Relaxed structures from a DFT study of a stack of amorphous SiO2 on monolayer MoS2

They can include metastable forms and reference structures, such as a clean host or a free molecule. Learned potentials proposed many of the starting structures, and made any amorphous part.

A periodic cell (H8Mo16O86S32Si41), relaxed in r2SCAN+rVV10:
183
Lattice="12.6898 0 0 0 10.9897 0 0 0 22.2049" pbc="T T T"
S 0.83 0.008 1.526
S 4 0.01 1.52
S 7.174 0.008 1.519
S 10.351 0.002 1.517
S 2.417 2.762 1.519
S 5.593 2.756 1.518
S 8.767 2.75 1.517
S 11.938 2.756 1.515
S 0.836 5.51 1.523
S 4.004 5.501 1.525
S 7.177 5.495 1.523
S 10.355 5.502 1.521
S 5.591 8.249 1.524
S 11.929 8.245 1.532
S 8.768 8.257 1.522
S 2.428 8.249 1.556
Mo 0.835 1.842 3.076
Mo 4.006 1.844 3.072
Mo 7.18 1.839 3.076
Mo 10.352 1.836 3.074
Mo 2.42 4.589 3.083
Mo 5.59 4.584 3.079
Mo 8.77 4.58 3.074
Mo 11.938 4.59 3.072
Mo 0.828 7.333 3.089
Mo 4.012 7.326 3.087
Mo 7.186 7.332 3.071
Mo 10.346 7.332 3.082
Mo 2.419 10.092 3.089
Mo 5.588 10.087 3.078
Mo 8.759 10.079 3.076
Mo 11.935 10.08 3.082
S 0.827 0.016 4.643
S 4.005 0.025 4.632
S 7.175 0.011 4.635
S 10.338 0 4.621
S 2.42 2.754 4.635
S 5.592 2.753 4.635
S 8.769 2.75 4.635
S 11.939 2.764 4.615
S 0.827 5.5 4.643
S 4.008 5.496 4.642
S 7.184 5.499 4.63
S 10.348 5.496 4.63
S 5.604 8.245 4.623
S 8.759 8.248 4.636
S 11.929 8.249 4.644
S 2.421 8.253 4.643
H 4.863 8.771 6.847
O 11.139 1.364 7.131
H 11.817 6.709 7.238
O 4.613 9.546 7.36
H 10.789 0.549 7.505
O 10.978 3.966 7.671
H 10.242 8.36 7.709
O 11.029 6.648 7.788
O 9.707 9.171 7.759
O 0.635 2.737 7.922
O 7.2 9.867 8.008
Si 11.694 2.566 8.05
Si 5.658 10.096 8.46
Si 10.833 5.264 8.639
O 5.286 0.659 8.701
Si 8.424 9.09 8.74
O 3.103 2.147 8.866
O 8.026 7.564 9.098
Si 1.549 2.336 9.214
O 9.335 5.305 9.236
O 5.512 3.138 9.438
Si 4.565 1.841 9.513
O 6.616 5.42 9.483
O 11.391 2.249 9.631
O 0.922 0.919 9.772
O 11.993 5.135 9.758
Si 8.039 6.119 9.79
O 5.536 9.302 9.861
O 8.731 9.819 10.148
Si 5.538 4.515 10.277
O 4.051 5.133 10.253
O 1.313 3.469 10.371
O 1.645 6.065 10.441
O 11.191 10.749 10.418
Si 12.139 1.071 10.464
Si 0.58 4.876 10.708
O 3.691 7.652 10.695
Si 3.136 6.197 11.041
O 9.113 1.234 11.139
O 4.413 1.557 11.101
Si 4.532 8.95 11.058
Si 9.695 10.7 11.06
O 3.468 10.148 11.29
O 8.119 6.083 11.409
O 5.869 4.369 11.865
O 12.43 1.475 12.008
O 10.563 5.985 11.996
Si 3.748 0.514 12.135
O 9.143 3.668 12.184
O 0.181 4.992 12.293
O 6.978 2.14 12.407
Si 8.602 2.15 12.376
Si 9.147 5.292 12.364
O 5.446 8.748 12.386
O 0.743 10.081 12.51
O 9.737 10.099 12.571
O 2.364 1.152 12.663
O 3.126 5.964 12.656
O 12.537 7.612 12.749
Si 0.838 0.673 12.888
Si 11.888 6.139 12.908
Si 6.057 3.301 13.058
O 4.77 0.094 13.328
Si 0.697 8.777 13.462
O 7.302 10.34 13.52
Si 5.78 9.83 13.553
O 9.061 1.348 13.73
O 4.654 2.788 13.698
O 2.219 8.235 13.69
Si 8.851 10.714 13.798
O 8.87 5.602 13.916
Si 2.78 6.746 14.031
O 6.876 3.907 14.33
O 0.451 0.882 14.434
O 11.408 6.009 14.455
O 1.596 6.022 14.899
O 4.14 6.843 14.919
O 0.059 9.282 14.881
O 5.539 9.115 14.972
Si 9.901 6.053 15.071
Si 4.056 2.854 15.21
O 2.813 3.852 15.214
O 9.342 10.103 15.193
O 9.317 7.487 15.534
Si 0.271 10.738 15.576
O 3.557 1.406 15.718
Si 6.764 3.678 15.931
Si 4.815 7.974 15.856
Si 1.798 4.83 15.986
O 5.189 3.427 16.23
O 9.918 5.009 16.303
Si 9.238 8.915 16.278
O 7.6 2.359 16.401
O 11.747 0.227 16.483
O 0.502 3.954 16.459
O 1.625 10.713 16.454
O 3.659 8.698 16.728
O 7.361 4.922 16.791
O 5.923 7.403 16.913
Si 2.67 0.85 16.951
O 7.854 9.145 17.117
O 10.52 8.932 17.243
O 2.44 5.45 17.346
Si 8.838 4.923 17.507
O 9.599 1.123 17.592
O 1.886 2.062 17.674
Si 11.158 0.84 17.849
Si 8.357 2.111 17.827
Si 0.606 3.058 17.837
O 3.642 0.099 17.998
Si 6.665 8.415 17.968
Si 3.85 9.486 18.136
O 11.97 2.208 18.185
O 8.947 3.542 18.338
O 9.147 6.171 18.459
O 5.439 9.342 18.544
O 12.665 8.516 18.709
Si 11.15 9.097 18.721
H 6.769 0.816 18.774
Si 2.105 5.259 18.939
O 7.336 1.57 18.956
O 0.966 4.087 19.035
O 11.262 10.702 19.02
O 2.715 8.906 19.126
O 7.397 7.825 19.283
H 3.939 4.108 19.51
O 1.54 6.614 19.578
Si 8.88 7.238 19.647
Si 1.31 8.211 19.594
O 10.1 8.32 19.698
O 3.443 4.888 19.768
O 8.854 6.554 21.102
O 0.926 8.769 21.057
H 8.074 6.064 21.38
H 1.593 8.707 21.753

A periodic cell (H8Mo16O86S32Si41), relaxed in HSE06+D3(BJ):
183
Lattice="12.6898 0 0 0 10.9897 0 0 0 22.2049" pbc="T T T"
S 10.323 0.047 1.53
S 0.803 0.054 1.538
S 3.973 0.056 1.534
S 7.146 0.054 1.532
S 2.389 2.808 1.534
S 5.566 2.802 1.534
S 8.739 2.796 1.531
S 11.911 2.801 1.529
S 3.976 5.545 1.539
S 7.149 5.539 1.538
S 10.328 5.546 1.535
S 0.808 5.553 1.537
S 5.564 8.294 1.537
S 8.741 8.302 1.535
S 11.902 8.291 1.543
S 2.4 8.295 1.569
Mo 0.807 1.886 3.07
Mo 3.978 1.889 3.067
Mo 7.152 1.884 3.07
Mo 10.324 1.881 3.068
Mo 2.392 4.633 3.078
Mo 5.563 4.629 3.075
Mo 8.743 4.625 3.069
Mo 11.911 4.635 3.067
Mo 0.8 7.378 3.081
Mo 3.984 7.371 3.079
Mo 7.16 7.377 3.064
Mo 10.319 7.377 3.074
Mo 2.391 10.138 3.081
Mo 5.561 10.133 3.071
Mo 8.732 10.124 3.068
Mo 11.907 10.125 3.074
S 10.311 0.044 4.593
S 0.8 0.06 4.615
S 3.976 0.07 4.605
S 7.148 0.055 4.608
S 2.392 2.799 4.61
S 5.565 2.797 4.61
S 8.742 2.795 4.609
S 11.912 2.809 4.588
S 0.799 5.546 4.616
S 3.98 5.542 4.617
S 7.157 5.545 4.605
S 10.321 5.542 4.604
S 2.392 8.298 4.614
S 5.577 8.289 4.593
S 8.732 8.293 4.607
S 11.902 8.294 4.615
H 4.894 8.862 6.734
O 11.139 1.383 7.103
H 11.858 6.709 7.256
O 4.609 9.578 7.307
H 10.785 0.57 7.466
O 10.986 3.968 7.678
H 10.209 8.306 7.709
O 9.671 9.111 7.742
O 11.061 6.645 7.787
O 0.638 2.729 7.912
Si 11.699 2.565 8.038
O 7.179 9.844 7.999
Si 5.638 10.092 8.433
Si 10.848 5.267 8.639
O 5.286 0.653 8.711
Si 8.4 9.071 8.735
O 3.099 2.134 8.87
O 7.999 7.56 9.142
Si 1.544 2.323 9.203
O 9.35 5.326 9.228
Si 4.558 1.829 9.52
O 5.502 3.125 9.458
O 6.641 5.38 9.501
O 11.395 2.227 9.612
O 0.917 0.903 9.748
O 12.002 5.135 9.759
Si 8.047 6.106 9.805
O 5.48 9.27 9.809
O 8.724 9.839 10.115
Si 5.55 4.498 10.297
O 4.078 5.14 10.271
Si 12.141 1.053 10.447
O 1.301 3.45 10.36
O 1.663 6.036 10.439
O 11.183 10.742 10.415
Si 0.585 4.861 10.704
O 3.678 7.641 10.741
Si 4.529 8.943 11.047
Si 9.685 10.698 11.046
O 9.111 1.231 11.142
O 4.4 1.539 11.103
Si 3.142 6.178 11.059
O 3.468 10.134 11.296
O 8.134 6.052 11.421
O 5.872 4.348 11.885
O 12.445 1.447 11.988
O 10.571 5.968 12.004
Si 3.745 0.496 12.139
O 9.168 3.651 12.206
O 0.187 4.982 12.285
O 5.489 8.77 12.344
O 7 2.144 12.44
Si 8.62 2.139 12.389
Si 9.164 5.273 12.379
O 0.754 10.054 12.518
O 9.71 10.078 12.547
O 2.363 1.124 12.675
O 3.113 5.93 12.667
O 12.529 7.599 12.758
Si 0.837 0.647 12.883
Si 11.895 6.122 12.908
Si 6.076 3.299 13.086
O 4.77 0.081 13.325
Si 0.699 8.754 13.47
Si 5.787 9.825 13.539
O 7.303 10.345 13.545
O 9.087 1.323 13.728
O 4.684 2.779 13.735
O 2.206 8.19 13.705
Si 8.858 10.696 13.791
O 8.891 5.587 13.928
Si 2.776 6.709 14.043
O 0.426 0.864 14.418
O 6.889 3.916 14.353
O 11.425 5.982 14.454
O 1.614 5.978 14.925
O 4.145 6.816 14.91
O 5.529 9.084 14.937
O 0.071 9.268 14.885
Si 9.925 6.038 15.078
Si 4.095 2.843 15.247
O 9.364 10.075 15.174
O 2.842 3.822 15.256
O 9.352 7.472 15.535
Si 0.292 10.724 15.567
O 3.62 1.396 15.767
Si 4.823 7.95 15.834
Si 6.792 3.677 15.951
Si 1.821 4.797 16.016
O 5.223 3.43 16.259
O 9.946 5.006 16.317
Si 9.253 8.9 16.269
O 7.625 2.354 16.407
O 1.668 10.706 16.401
O 11.795 0.202 16.509
O 0.531 3.915 16.491
O 3.675 8.669 16.715
O 7.398 4.909 16.817
O 5.938 7.384 16.879
Si 2.699 0.82 16.959
O 7.859 9.125 17.087
O 10.517 8.926 17.253
O 2.451 5.421 17.376
Si 8.876 4.903 17.525
O 9.632 1.11 17.573
O 1.901 2.012 17.693
Si 8.392 2.092 17.821
Si 11.182 0.818 17.859
Si 0.635 3.018 17.863
Si 6.678 8.387 17.938
O 3.639 0.046 18.013
Si 3.857 9.436 18.13
O 11.996 2.177 18.21
O 8.989 3.514 18.337
O 9.186 6.125 18.502
O 5.447 9.296 18.531
O 12.666 8.503 18.721
Si 11.152 9.081 18.727
H 6.81 0.797 18.769
O 7.382 1.542 18.953
Si 2.111 5.236 18.964
O 11.261 10.682 19.031
O 1.003 4.039 19.062
O 2.724 8.839 19.107
O 7.418 7.794 19.243
H 3.966 4.135 19.555
O 1.508 6.58 19.584
Si 1.311 8.18 19.596
Si 8.89 7.219 19.652
O 10.106 8.301 19.701
O 3.451 4.902 19.802
O 8.827 6.575 21.121
O 0.96 8.75 21.058
H 8.038 6.108 21.402
H 1.622 8.662 21.751
